Relaxed structures from a DFT study of MoH2Cp adsorbed on Mo(111)

They can include metastable forms and reference structures, such as a clean host or a free molecule. Learned potentials proposed many of the starting structures, and made any amorphous part.

A slab (C5H7Mo85), relaxed in rev-vdW-DF2 with the first 42 atoms held:
97
Lattice="11.7814 0 0 -5.8907 10.203 0 0 0 27.5" pbc="T T F"
Mo 9.257 0.486 6
Mo 1.683 1.943 6
Mo 5.891 3.401 6
Mo -1.683 4.859 6
Mo 2.525 6.316 6
Mo 6.732 7.774 6
Mo -0.841 9.231 6
Mo 6.732 0.972 6.909
Mo -0.841 2.429 6.909
Mo 3.366 3.887 6.909
Mo 7.574 5.344 6.909
Mo 0 6.802 6.909
Mo 4.208 8.26 6.909
Mo -3.366 9.717 6.909
Mo 0 0 7.818
Mo 4.208 1.458 7.818
Mo 8.415 2.915 7.818
Mo 0.842 4.373 7.818
Mo 5.049 5.83 7.818
Mo -2.525 7.288 7.818
Mo 1.683 8.745 7.818
Mo 9.257 0.486 8.727
Mo 1.683 1.943 8.727
Mo 5.891 3.401 8.727
Mo -1.683 4.859 8.727
Mo 2.525 6.316 8.727
Mo 6.732 7.774 8.727
Mo -0.841 9.231 8.727
Mo 6.732 0.972 9.636
Mo -0.841 2.429 9.636
Mo 3.366 3.887 9.636
Mo 7.574 5.344 9.636
Mo 0 6.802 9.636
Mo 4.208 8.26 9.636
Mo -3.366 9.717 9.636
Mo 0 0 10.545
Mo 4.208 1.458 10.545
Mo 8.415 2.915 10.545
Mo 0.842 4.373 10.545
Mo 5.049 5.83 10.545
Mo -2.525 7.288 10.545
Mo 1.683 8.745 10.545
Mo 9.258 0.489 11.469
Mo 1.678 1.942 11.454
Mo 5.891 3.398 11.457
Mo -1.677 4.856 11.473
Mo 2.529 6.31 11.467
Mo 6.734 7.775 11.47
Mo -0.846 9.234 11.472
Mo 6.737 0.971 12.386
Mo -0.832 2.421 12.372
Mo 3.363 3.892 12.374
Mo 7.576 5.341 12.385
Mo 0.004 6.799 12.39
Mo 4.205 8.255 12.389
Mo -3.366 9.699 12.381
Mo 11.771 0.009 13.306
Mo 4.206 1.457 13.31
Mo 8.438 2.915 13.294
Mo 0.837 4.35 13.309
Mo 5.042 5.816 13.295
Mo -2.539 7.288 13.299
Mo 1.68 8.743 13.289
Mo 9.259 0.485 14.225
Mo 1.687 1.912 14.15
Mo 5.888 3.391 14.227
Mo -1.667 4.852 14.258
Mo 2.527 6.31 14.275
Mo 6.708 7.799 14.271
Mo -0.844 9.24 14.262
Mo 6.761 0.985 15.016
Mo 7.572 5.324 15.01
Mo -0.011 6.816 15.018
Mo 4.184 8.254 15.019
Mo -0.891 2.431 15.146
Mo 3.387 3.885 15.088
Mo -3.331 9.667 15.089
Mo 1.673 8.734 15.738
Mo 4.221 1.487 15.843
Mo 8.339 2.948 15.807
Mo 0.856 4.438 15.805
Mo 5.07 5.828 15.761
Mo -2.535 7.253 15.764
Mo 5.865 10.149 15.92
Mo 1.661 1.862 16.678
H 2.93 0.405 16.88
H 3.355 2.95 16.868
C 10.205 2.408 17.266
C 10.46 0.982 17.577
C -0.293 3.1 17.633
H 9.643 0.278 17.736
H 9.293 2.881 17.743
H -0.334 4.185 17.857
C -0.035 0.872 18.237
C 0.509 2.203 18.462
H -5.623 10.201 18.819
H 1.133 2.502 19.306

A slab (C5H7Mo85), relaxed in rev-vdW-DF2 with the first 42 atoms held:
97
Lattice="11.7814 0 0 -5.8907 10.203 0 0 0 27.5" pbc="T T F"
Mo 9.257 0.486 6
Mo 1.683 1.943 6
Mo 5.891 3.401 6
Mo -1.683 4.859 6
Mo 2.525 6.316 6
Mo 6.732 7.774 6
Mo -0.841 9.231 6
Mo 6.732 0.972 6.909
Mo -0.841 2.429 6.909
Mo 3.366 3.887 6.909
Mo 7.574 5.344 6.909
Mo 0 6.802 6.909
Mo 4.208 8.26 6.909
Mo -3.366 9.717 6.909
Mo 0 0 7.818
Mo 4.208 1.458 7.818
Mo 8.415 2.915 7.818
Mo 0.842 4.373 7.818
Mo 5.049 5.83 7.818
Mo -2.525 7.288 7.818
Mo 1.683 8.745 7.818
Mo 9.257 0.486 8.727
Mo 1.683 1.943 8.727
Mo 5.891 3.401 8.727
Mo -1.683 4.859 8.727
Mo 2.525 6.316 8.727
Mo 6.732 7.774 8.727
Mo -0.841 9.231 8.727
Mo 6.732 0.972 9.636
Mo -0.841 2.429 9.636
Mo 3.366 3.887 9.636
Mo 7.574 5.344 9.636
Mo 0 6.802 9.636
Mo 4.208 8.26 9.636
Mo -3.366 9.717 9.636
Mo 0 0 10.545
Mo 4.208 1.458 10.545
Mo 8.415 2.915 10.545
Mo 0.842 4.373 10.545
Mo 5.049 5.83 10.545
Mo -2.525 7.288 10.545
Mo 1.683 8.745 10.545
Mo 9.258 0.481 11.47
Mo 1.681 1.944 11.466
Mo 5.889 3.403 11.468
Mo -1.682 4.86 11.47
Mo 2.523 6.316 11.453
Mo 6.732 7.77 11.467
Mo -0.84 9.232 11.466
Mo 6.733 0.969 12.394
Mo -0.845 2.426 12.398
Mo 3.367 3.883 12.394
Mo 7.579 5.342 12.397
Mo -0.01 6.796 12.389
Mo 4.213 8.259 12.391
Mo -3.37 9.711 12.39
Mo 4.198 1.463 13.285
Mo 8.408 2.911 13.287
Mo 0.833 4.372 13.296
Mo 5.048 5.829 13.294
Mo -2.516 7.29 13.297
Mo 1.683 8.741 13.304
Mo 5.881 10.187 13.292
Mo 2.523 6.309 14.169
Mo 9.253 0.5 14.289
Mo 1.661 1.946 14.286
Mo 5.884 3.418 14.291
Mo -1.7 4.859 14.301
Mo 6.728 7.758 14.288
Mo -0.844 9.241 14.276
Mo 6.721 0.981 15.02
Mo -0.865 2.405 15.025
Mo 3.358 3.886 15.049
Mo 7.595 5.341 15.031
Mo -3.374 9.716 15.013
Mo -0.022 6.805 15.075
Mo 4.216 8.26 15.074
Mo 4.197 1.435 15.739
Mo 8.398 2.909 15.742
Mo 0.019 0.004 15.758
Mo 0.838 4.348 15.785
Mo 5.055 5.807 15.8
Mo -2.552 7.313 15.763
Mo 1.664 8.763 15.782
H 0.92 7.207 16.785
H 3.221 8.001 16.776
Mo 2.556 6.202 16.905
H 3.227 3.468 18.187
C 3.008 4.5 18.448
H 5.062 5.423 18.584
C 3.976 5.544 18.62
C 1.713 5.034 18.735
H 0.779 4.473 18.767
C 1.887 6.401 19.131
C 3.272 6.711 19.066
H 3.722 7.674 19.289
H 1.093 7.085 19.418

A slab (C5H7Mo85), relaxed in rev-vdW-DF2 with the first 42 atoms held:
97
Lattice="11.7814 0 0 -5.8907 10.203 0 0 0 27.5" pbc="T T F"
Mo 9.257 0.486 6
Mo 1.683 1.943 6
Mo 5.891 3.401 6
Mo -1.683 4.859 6
Mo 2.525 6.316 6
Mo 6.732 7.774 6
Mo -0.841 9.231 6
Mo 6.732 0.972 6.909
Mo -0.841 2.429 6.909
Mo 3.366 3.887 6.909
Mo 7.574 5.344 6.909
Mo 0 6.802 6.909
Mo 4.208 8.26 6.909
Mo -3.366 9.717 6.909
Mo 0 0 7.818
Mo 4.208 1.458 7.818
Mo 8.415 2.915 7.818
Mo 0.842 4.373 7.818
Mo 5.049 5.83 7.818
Mo -2.525 7.288 7.818
Mo 1.683 8.745 7.818
Mo 9.257 0.486 8.727
Mo 1.683 1.943 8.727
Mo 5.891 3.401 8.727
Mo -1.683 4.859 8.727
Mo 2.525 6.316 8.727
Mo 6.732 7.774 8.727
Mo -0.841 9.231 8.727
Mo 6.732 0.972 9.636
Mo -0.841 2.429 9.636
Mo 3.366 3.887 9.636
Mo 7.574 5.344 9.636
Mo 0 6.802 9.636
Mo 4.208 8.26 9.636
Mo -3.366 9.717 9.636
Mo 0 0 10.545
Mo 4.208 1.458 10.545
Mo 8.415 2.915 10.545
Mo 0.842 4.373 10.545
Mo 5.049 5.83 10.545
Mo -2.525 7.288 10.545
Mo 1.683 8.745 10.545
Mo 9.259 0.484 11.465
Mo 1.685 1.948 11.473
Mo 5.88 3.401 11.453
Mo -1.683 4.858 11.46
Mo 2.526 6.314 11.469
Mo 6.733 7.769 11.469
Mo -0.844 9.237 11.467
Mo 6.742 0.967 12.373
Mo -0.836 2.428 12.39
Mo 3.367 3.881 12.371
Mo 7.573 5.345 12.381
Mo -0.002 6.793 12.385
Mo 4.207 8.256 12.393
Mo -3.371 9.718 12.392
Mo 4.204 1.478 13.314
Mo 8.415 2.904 13.285
Mo 0.857 4.372 13.3
Mo 5.029 5.808 13.303
Mo -2.535 7.284 13.288
Mo 1.664 8.755 13.295
Mo 5.888 10.197 13.298
Mo 5.913 3.411 14.149
Mo -1.718 4.837 14.246
Mo 2.543 6.323 14.221
Mo -0.86 9.234 14.243
Mo 9.262 0.496 14.263
Mo 1.679 1.947 14.262
Mo 6.707 7.756 14.264
Mo -0.827 2.437 15.029
Mo -0.014 6.782 15.005
Mo 4.177 8.268 15.014
Mo -3.38 9.712 15.02
Mo 6.743 0.944 15.084
Mo 3.296 3.895 15.149
Mo 7.598 5.356 15.052
Mo 5.885 10.189 15.742
Mo 4.227 1.397 15.829
Mo 0.755 4.41 15.808
Mo -2.521 7.282 15.754
Mo 1.662 8.732 15.759
Mo 8.447 2.929 15.882
Mo 5.104 5.832 15.925
Mo 5.92 3.422 16.672
H 5.943 1.36 16.831
C 2.7 4.241 17.266
H 7.587 3.373 17.536
C 3.585 3.087 17.628
C 3.519 5.434 17.593
H 1.674 4.189 17.744
H 3.118 2.102 17.831
H 3.064 6.413 17.752
C 4.731 5.006 18.261
C 4.688 3.568 18.457
H 5.357 5.672 18.856
H 5.126 3.029 19.297

A slab (C5H7Mo85), relaxed in rev-vdW-DF2 with the first 42 atoms held:
97
Lattice="11.7814 0 0 -5.8907 10.203 0 0 0 27.5" pbc="T T F"
Mo 9.257 0.486 6
Mo 1.683 1.943 6
Mo 5.891 3.401 6
Mo -1.683 4.859 6
Mo 2.525 6.316 6
Mo 6.732 7.774 6
Mo -0.841 9.231 6
Mo 6.732 0.972 6.909
Mo -0.841 2.429 6.909
Mo 3.366 3.887 6.909
Mo 7.574 5.344 6.909
Mo 0 6.802 6.909
Mo 4.208 8.26 6.909
Mo -3.366 9.717 6.909
Mo 0 0 7.818
Mo 4.208 1.458 7.818
Mo 8.415 2.915 7.818
Mo 0.842 4.373 7.818
Mo 5.049 5.83 7.818
Mo -2.525 7.288 7.818
Mo 1.683 8.745 7.818
Mo 9.257 0.486 8.727
Mo 1.683 1.943 8.727
Mo 5.891 3.401 8.727
Mo -1.683 4.859 8.727
Mo 2.525 6.316 8.727
Mo 6.732 7.774 8.727
Mo -0.841 9.231 8.727
Mo 6.732 0.972 9.636
Mo -0.841 2.429 9.636
Mo 3.366 3.887 9.636
Mo 7.574 5.344 9.636
Mo 0 6.802 9.636
Mo 4.208 8.26 9.636
Mo -3.366 9.717 9.636
Mo 0 0 10.545
Mo 4.208 1.458 10.545
Mo 8.415 2.915 10.545
Mo 0.842 4.373 10.545
Mo 5.049 5.83 10.545
Mo -2.525 7.288 10.545
Mo 1.683 8.745 10.545
Mo 9.253 0.486 11.454
Mo 1.681 1.941 11.465
Mo 5.891 3.404 11.466
Mo -1.683 4.856 11.468
Mo 2.522 6.318 11.468
Mo 6.728 7.777 11.471
Mo -0.841 9.232 11.467
Mo 6.73 0.969 12.393
Mo -0.84 2.431 12.389
Mo 3.365 3.887 12.391
Mo 7.573 5.341 12.398
Mo -0.003 6.793 12.399
Mo 4.209 8.248 12.391
Mo -3.366 9.712 12.393
Mo 4.212 1.456 13.284
Mo 8.417 2.917 13.293
Mo 0.832 4.359 13.294
Mo 5.034 5.84 13.294
Mo -2.528 7.29 13.287
Mo 1.677 8.739 13.296
Mo 5.881 10.202 13.304
Mo 9.25 0.482 14.169
Mo 1.688 1.933 14.272
Mo 5.9 3.41 14.289
Mo -1.688 4.862 14.299
Mo 2.509 6.32 14.292
Mo 6.738 7.761 14.286
Mo -0.838 9.223 14.29
Mo 6.732 0.969 15.045
Mo 3.361 3.884 15.012
Mo 7.561 5.371 15.028
Mo -0.021 6.776 15.03
Mo -3.363 9.715 15.021
Mo -0.833 2.437 15.075
Mo 4.204 8.242 15.078
Mo 4.185 1.468 15.74
Mo -2.527 7.298 15.743
Mo 8.38 2.917 15.787
Mo 0.864 4.374 15.76
Mo 5.036 5.797 15.758
Mo 1.65 8.745 15.791
Mo -5.878 10.202 15.788
H 10.823 1.428 16.785
H 4.472 9.233 16.785
Mo 9.139 0.508 16.906
H 6.336 0.792 18.184
C 7.388 0.721 18.447
C 8.287 1.825 18.619
H 8.015 2.882 18.58
C 2.207 9.716 18.736
H 1.782 8.713 18.77
C 9.539 1.292 19.067
C 3.536 10.079 19.133
H 10.43 1.872 19.29
H 4.324 9.389 19.422

A slab (C5H7Mo85), relaxed in rev-vdW-DF2 with the first 42 atoms held:
97
Lattice="11.7814 0 0 -5.8907 10.203 0 0 0 27.5" pbc="T T F"
Mo 9.257 0.486 6
Mo 1.683 1.943 6
Mo 5.891 3.401 6
Mo -1.683 4.859 6
Mo 2.525 6.316 6
Mo 6.732 7.774 6
Mo -0.841 9.231 6
Mo 6.732 0.972 6.909
Mo -0.841 2.429 6.909
Mo 3.366 3.887 6.909
Mo 7.574 5.344 6.909
Mo 0 6.802 6.909
Mo 4.208 8.26 6.909
Mo -3.366 9.717 6.909
Mo 0 0 7.818
Mo 4.208 1.458 7.818
Mo 8.415 2.915 7.818
Mo 0.842 4.373 7.818
Mo 5.049 5.83 7.818
Mo -2.525 7.288 7.818
Mo 1.683 8.745 7.818
Mo 9.257 0.486 8.727
Mo 1.683 1.943 8.727
Mo 5.891 3.401 8.727
Mo -1.683 4.859 8.727
Mo 2.525 6.316 8.727
Mo 6.732 7.774 8.727
Mo -0.841 9.231 8.727
Mo 6.732 0.972 9.636
Mo -0.841 2.429 9.636
Mo 3.366 3.887 9.636
Mo 7.574 5.344 9.636
Mo 0 6.802 9.636
Mo 4.208 8.26 9.636
Mo -3.366 9.717 9.636
Mo 0 0 10.545
Mo 4.208 1.458 10.545
Mo 8.415 2.915 10.545
Mo 0.842 4.373 10.545
Mo 5.049 5.83 10.545
Mo -2.525 7.288 10.545
Mo 1.683 8.745 10.545
Mo 9.254 0.488 11.471
Mo 1.68 1.943 11.47
Mo 5.892 3.405 11.474
Mo -1.69 4.855 11.456
Mo 2.521 6.311 11.468
Mo 6.728 7.774 11.466
Mo -0.838 9.233 11.466
Mo 6.732 0.967 12.394
Mo -0.846 2.429 12.364
Mo 3.368 3.876 12.393
Mo 7.56 5.345 12.367
Mo 0 6.803 12.386
Mo 4.209 8.25 12.388
Mo -3.367 9.715 12.384
Mo 11.758 0.023 13.3
Mo 4.213 1.454 13.298
Mo 8.427 2.917 13.316
Mo 0.82 4.362 13.3
Mo 5.044 5.826 13.299
Mo -2.537 7.292 13.28
Mo 1.681 8.729 13.296
Mo -1.695 4.889 14.135
Mo 9.233 0.484 14.22
Mo 1.69 1.937 14.224
Mo 5.911 3.381 14.257
Mo 2.508 6.271 14.259
Mo 6.755 7.777 14.254
Mo -0.856 9.216 14.255
Mo 6.748 0.956 15.03
Mo 3.367 3.855 15.026
Mo 4.203 8.25 15.007
Mo -3.384 9.74 15.016
Mo -0.845 2.425 15.119
Mo 7.514 5.357 15.065
Mo 0.005 6.82 15.054
Mo 4.217 1.451 15.748
Mo 5.019 5.84 15.765
Mo 1.682 8.722 15.757
Mo 5.883 10.109 15.766
Mo 8.485 2.902 15.928
Mo 0.783 4.365 15.898
Mo -2.531 7.345 15.89
Mo -1.761 4.993 16.686
H 8 4.648 16.779
C 0.011 2.575 17.347
C 10.406 2.003 17.378
H 0.858 1.904 17.543
H 10.261 0.93 17.594
H -2.132 6.575 17.603
C 9.575 2.969 18.126
C -0.057 3.89 18.054
H 0.819 4.34 18.538
H 8.621 2.705 18.597
C -1.379 4.03 18.64
H -1.631 4.674 19.48
